Relaxed structures from a DFT study of Cu on Si's site in SiC (P63mc); 4H polytype, on the hexagonal site of Si

They can include metastable forms, forms that only their symmetry keeps from distorting, and reference structures, such as a clean host or a free molecule. Many lattices were held, and may come from another functional. Learned potentials proposed many of the starting structures, and made any amorphous part.

A supercell with the defect (80 C, 1 Cu and 79 Si atoms, charge -1, net moment 2 μB), relaxed in HSE06:
160
Lattice="-6.1558 10.6622 0 7.6948 -2.6655 -10.0772 -12.3116 -5.3311 0" pbc="T T T"
Si -4.597 2.673 -10.06
Si -1.556 2.672 -10.057
Si -3.076 5.301 -10.064
C -6.156 -5.33 -8.194
C -3.076 -5.33 -8.194
C -7.695 -2.665 -8.192
C -4.615 -2.662 -8.195
C -1.536 -2.664 -8.191
C 1.541 -2.665 -8.187
C 4.617 -2.667 -8.192
C -9.234 0.001 -8.187
C -6.16 0.002 -8.193
C -3.074 0.004 -8.191
C 0.003 0 -8.184
C 3.077 0.001 -8.193
C -10.773 2.665 -8.19
C -7.697 2.663 -8.191
C -4.632 2.657 -8.16
C -1.521 2.656 -8.157
C 1.542 2.665 -8.184
C -6.152 5.332 -8.191
C -3.076 5.346 -8.163
C 0 5.331 -8.185
Si -4.617 -6.219 -7.562
Si -6.156 -3.552 -7.564
Si -3.077 -3.552 -7.563
Si 0.001 -3.556 -7.559
Si -7.695 -0.889 -7.56
Si -4.617 -0.88 -7.568
Si -1.54 -0.887 -7.558
Si 1.539 -0.89 -7.558
Si 4.614 -0.891 -7.566
Si -9.235 1.779 -7.559
Si -3.078 1.781 -7.552
Si 3.079 1.777 -7.559
Si -7.69 4.441 -7.565
Si -4.614 4.44 -7.553
Si -1.541 4.44 -7.552
Si 1.537 4.442 -7.557
Si -0.002 7.108 -7.558
Si -6.161 1.775 -7.548
Si 0.004 1.774 -7.544
Si -3.078 7.11 -7.548
C -7.703 -6.222 -5.683
C -9.233 -3.555 -5.663
C -6.159 -3.551 -5.677
C -3.078 -3.551 -5.675
C -10.774 -0.889 -5.66
C -7.697 -0.889 -5.663
C -4.62 -0.875 -5.686
C -1.541 -0.888 -5.662
C 1.537 -0.889 -5.662
C -12.313 1.779 -5.662
C -9.238 1.778 -5.662
C -6.165 1.775 -5.654
C -3.078 1.778 -5.655
C 0.005 1.774 -5.65
C -10.774 4.443 -5.673
C -7.69 4.439 -5.68
C -4.619 4.444 -5.655
C -1.538 4.444 -5.654
C -6.158 7.108 -5.662
C -3.079 7.113 -5.653
Si -4.618 -2.658 -5.055
Si -6.157 -5.327 -5.048
Si -10.769 -2.666 -5.035
Si -7.69 -2.667 -5.04
Si -1.544 -2.667 -5.039
Si -12.311 0.003 -5.037
Si -9.233 0.002 -5.039
Si -6.155 -0.001 -5.04
Si -3.082 0 -5.04
Si 0 -0.002 -5.035
Si 3.081 -0.001 -5.041
Si -13.85 2.673 -5.037
Si -10.774 2.674 -5.038
Si -7.698 2.671 -5.038
Si -4.62 2.665 -5.038
Si -1.537 2.666 -5.037
Si -9.235 5.335 -5.047
Si -6.159 5.33 -5.038
Si -3.078 5.334 -5.037
Si -4.618 7.998 -5.036
C -7.697 -2.665 -3.15
C -4.617 -2.566 -3.221
C -12.398 5.285 -3.211
C -9.145 5.283 -3.208
C -9.242 -5.331 -3.15
C -10.771 -2.665 -3.146
C -12.309 0.001 -3.147
C -9.235 0 -3.149
C -6.159 0.004 -3.149
C -3.074 0.005 -3.149
C -0.003 -0.002 -3.146
C -13.852 2.661 -3.147
C -10.773 2.666 -3.148
C -7.693 2.662 -3.147
C -4.617 2.665 -3.147
C -1.537 2.668 -3.146
C -6.148 5.333 -3.147
C -3.076 5.331 -3.146
C -7.694 7.997 -3.149
C -4.618 7.997 -3.146
Si -10.774 -4.443 -2.52
Si -7.685 -4.443 -2.52
Si -12.309 -1.775 -2.52
Si -9.229 -1.777 -2.52
Si -6.148 -1.789 -2.521
Si -3.085 -1.787 -2.523
Si -13.849 0.889 -2.52
Si -10.771 0.893 -2.519
Si -7.695 0.888 -2.518
Si -4.616 0.886 -2.521
Si -1.539 0.889 -2.52
Si -15.388 3.556 -2.521
Si -12.306 3.568 -2.518
Si -9.24 3.565 -2.513
Si -6.157 3.556 -2.519
Si -3.078 3.554 -2.52
Cu -10.777 6.233 -2.465
Si -7.702 6.22 -2.515
Si -4.614 6.22 -2.519
Si -6.159 8.883 -2.518
C -10.771 -4.444 -0.624
C -12.309 -1.777 -0.625
C -9.23 -1.777 -0.624
C -6.148 -1.782 -0.624
C -13.849 0.889 -0.624
C -10.769 0.89 -0.624
C -7.691 0.887 -0.622
C -4.616 0.887 -0.624
C -1.539 0.887 -0.624
C -15.39 3.554 -0.626
C -12.311 3.556 -0.62
C -9.23 3.556 -0.618
C -6.155 3.554 -0.623
C -3.077 3.554 -0.624
C -13.845 6.217 -0.621
C -7.696 6.217 -0.617
C -4.616 6.22 -0.622
C -9.237 8.879 -0.624
C -6.157 8.883 -0.622
C -10.767 6.211 -0.466
Si -10.77 -2.667 -0.005
Si -7.685 -2.67 -0.006
Si -12.31 0.001 -0.005
Si -9.231 0 -0.003
Si -6.153 -0.01 -0.003
Si -3.08 -0.011 -0.006
Si 0 -0.003 -0.003
Si -13.848 2.67 -0.005
Si -10.771 2.673 -0.004
Si -7.697 2.666 -0.001
Si -4.619 2.664 -0.004
Si -1.539 2.664 -0.005
Si -15.383 5.331 -0.005
Si -6.161 5.331 -0.001
Si -3.078 5.331 -0.004
Si -7.702 7.991 -0.003
Si -4.618 7.996 -0.002
